Relaxed surfaces of Sn3Hf4N4Zr2 (Pmm2)

Miller indices refer to the conventional cell with roughly a = 3.2 Å, b = 22.9 Å, c = 5.6 Å. A slab's termination, or an adsorbate's site, needn't be the most stable one. Unless it was free, the lattice is the bulk crystal's, which may come from another functional.

A (010) slab (8 Hf, 8 N, 6 Sn and 4 Zr atoms), relaxed in RPBE:
26
Lattice="3.2624 0 0 0 5.6529 0 0 0 35.2855" pbc="T T F"
Sn 1.631 0.952 7.351
Sn 0 3.767 7.358
Hf 1.631 2.832 9.965
Hf 0 5.651 9.956
N 0 1.854 11.242
N 1.631 4.742 11.222
Zr 0 3.764 12.534
Hf 1.631 0.947 12.571
N 1.631 2.83 13.869
N 0 5.647 13.865
Zr 0 1.888 15.231
Hf 1.631 4.704 15.184
Sn 1.631 0.916 17.643
Sn 0 3.781 17.643
Zr 0 1.888 20.054
Hf 1.631 4.704 20.102
N 1.631 2.83 21.417
N 0 5.647 21.42
Hf 1.631 0.947 22.714
Zr 0 3.764 22.752
N 0 1.854 24.043
N 1.631 4.742 24.063
Hf 1.631 2.832 25.321
Hf 0 5.651 25.33
Sn 1.631 0.952 27.935
Sn 0 3.767 27.927

A (010) slab with H added as an adsorbate (1 H, 16 Hf, 16 N, 12 Sn and 8 Zr atoms), relaxed in RPBE with the first 28 atoms held:
53
Lattice="-6.5247 0 0 -3.2624 -5.6529 0 0 0 35.2855" pbc="T T F"
Sn -8.156 -4.701 6.101
Sn -4.894 -4.701 6.101
Sn -6.525 -1.886 6.108
Sn -3.262 -1.886 6.108
Hf -4.894 -2.821 8.715
Hf -1.631 -2.821 8.715
Hf -6.525 -0.002 8.706
Hf -3.262 -0.002 8.706
N -6.525 -3.799 9.992
N -3.262 -3.799 9.992
N -4.894 -0.91 9.972
N -1.631 -0.91 9.972
Hf -8.156 -4.706 11.321
Hf -4.894 -4.706 11.321
Zr -6.525 -1.889 11.284
Zr -3.262 -1.889 11.284
N -4.894 -2.823 12.619
N -1.631 -2.823 12.619
N -6.525 -0.006 12.615
N -3.262 -0.006 12.615
Hf -4.894 -0.949 13.934
Hf -1.631 -0.949 13.934
Zr -6.525 -3.765 13.981
Zr -3.262 -3.765 13.981
Sn -8.156 -4.736 16.393
Sn -4.894 -4.736 16.393
Sn -6.525 -1.872 16.393
Sn -3.262 -1.872 16.393
Zr -6.528 -3.767 18.815
Zr -3.259 -3.767 18.815
Hf -1.631 -0.951 18.863
Hf -4.894 -0.947 18.86
N -4.894 -2.824 20.18
N -1.631 -2.822 20.186
N -6.526 -0.005 20.188
N -3.261 -0.005 20.188
Hf -8.156 -4.706 21.484
Hf -4.894 -4.705 21.473
Zr -6.523 -1.89 21.508
Zr -3.264 -1.89 21.508
N -6.526 -3.798 22.81
N -3.261 -3.798 22.81
N -4.894 -0.91 22.829
N -1.631 -0.913 22.809
Hf -4.894 -2.82 24.069
Hf -1.631 -2.802 24.112
Hf -3.247 -0.011 24.118
Hf -0.016 -0.011 24.118
Sn -8.156 -4.698 26.469
Sn -4.894 -4.7 26.668
Sn -6.526 -1.887 26.674
Sn -3.261 -1.887 26.674
H -8.156 -4.72 28.192

A (010) slab with H added as an adsorbate (1 H, 16 Hf, 16 N, 12 Sn and 8 Zr atoms), relaxed in RPBE with the first 28 atoms held:
53
Lattice="-6.5247 0 0 -3.2624 -5.6529 0 0 0 35.2855" pbc="T T F"
Sn -8.156 -4.701 6.101
Sn -4.894 -4.701 6.101
Sn -6.525 -1.886 6.108
Sn -3.262 -1.886 6.108
Hf -4.894 -2.821 8.715
Hf -1.631 -2.821 8.715
Hf -6.525 -0.002 8.706
Hf -3.262 -0.002 8.706
N -6.525 -3.799 9.992
N -3.262 -3.799 9.992
N -4.894 -0.91 9.972
N -1.631 -0.91 9.972
Hf -8.156 -4.706 11.321
Hf -4.894 -4.706 11.321
Zr -6.525 -1.889 11.284
Zr -3.262 -1.889 11.284
N -4.894 -2.823 12.619
N -1.631 -2.823 12.619
N -6.525 -0.006 12.615
N -3.262 -0.006 12.615
Hf -4.894 -0.949 13.934
Hf -1.631 -0.949 13.934
Zr -6.525 -3.765 13.981
Zr -3.262 -3.765 13.981
Sn -8.156 -4.736 16.393
Sn -4.894 -4.736 16.393
Sn -6.525 -1.872 16.393
Sn -3.262 -1.872 16.393
Zr -6.526 -3.767 18.817
Zr -3.261 -3.767 18.817
Hf -4.894 -0.95 18.862
Hf -1.631 -0.951 18.856
N -4.894 -2.824 20.18
N -1.631 -2.822 20.181
N -6.526 -0.006 20.183
N -3.261 -0.006 20.183
Hf -8.156 -4.706 21.46
Hf -4.894 -4.71 21.477
Zr -6.529 -1.886 21.511
Zr -3.258 -1.886 21.511
N -6.528 -3.8 22.794
N -3.259 -3.8 22.794
N -4.894 -0.908 22.812
N -1.631 -0.912 22.827
Hf -4.894 -2.822 24.122
Hf -1.631 -2.817 24.096
Hf -3.258 -0.005 24.102
Hf -0.004 -0.005 24.102
H -4.894 -2.83 26.028
Sn -8.156 -4.702 26.63
Sn -4.894 -4.796 26.755
Sn -6.598 -1.847 26.752
Sn -3.189 -1.847 26.752

A (010) slab with H added as an adsorbate (1 H, 16 Hf, 16 N, 12 Sn and 8 Zr atoms), relaxed in RPBE with the first 28 atoms held:
53
Lattice="-6.5247 0 0 -3.2624 -5.6529 0 0 0 35.2855" pbc="T T F"
Sn -8.156 -4.701 6.101
Sn -4.894 -4.701 6.101
Sn -6.525 -1.886 6.108
Sn -3.262 -1.886 6.108
Hf -4.894 -2.821 8.715
Hf -1.631 -2.821 8.715
Hf -6.525 -0.002 8.706
Hf -3.262 -0.002 8.706
N -6.525 -3.799 9.992
N -3.262 -3.799 9.992
N -4.894 -0.91 9.972
N -1.631 -0.91 9.972
Hf -8.156 -4.706 11.321
Hf -4.894 -4.706 11.321
Zr -6.525 -1.889 11.284
Zr -3.262 -1.889 11.284
N -4.894 -2.823 12.619
N -1.631 -2.823 12.619
N -6.525 -0.006 12.615
N -3.262 -0.006 12.615
Hf -4.894 -0.949 13.934
Hf -1.631 -0.949 13.934
Zr -6.525 -3.765 13.981
Zr -3.262 -3.765 13.981
Sn -8.156 -4.736 16.393
Sn -4.894 -4.736 16.393
Sn -6.525 -1.872 16.393
Sn -3.262 -1.872 16.393
Zr -6.525 -3.765 18.818
Zr -3.262 -3.765 18.829
Hf -4.895 -0.951 18.862
Hf -1.63 -0.951 18.862
N -4.894 -2.823 20.182
N -1.631 -2.823 20.182
N -6.525 -0.004 20.184
N -3.262 -0.004 20.194
Hf -8.156 -4.705 21.47
Hf -4.894 -4.705 21.47
Zr -6.525 -1.887 21.515
Zr -3.262 -1.886 21.505
N -3.262 -3.798 22.726
N -6.525 -3.787 22.818
N -4.903 -0.915 22.839
N -1.622 -0.915 22.839
Hf -3.262 -5.616 24.124
Hf -4.862 -2.838 24.118
Hf -1.663 -2.838 24.118
Hf -3.262 0 24.113
H -3.262 -3.751 25.114
Sn -6.525 -1.893 26.626
Sn -8.1 -4.73 26.785
Sn -4.95 -4.73 26.785
Sn -3.262 -1.82 26.799
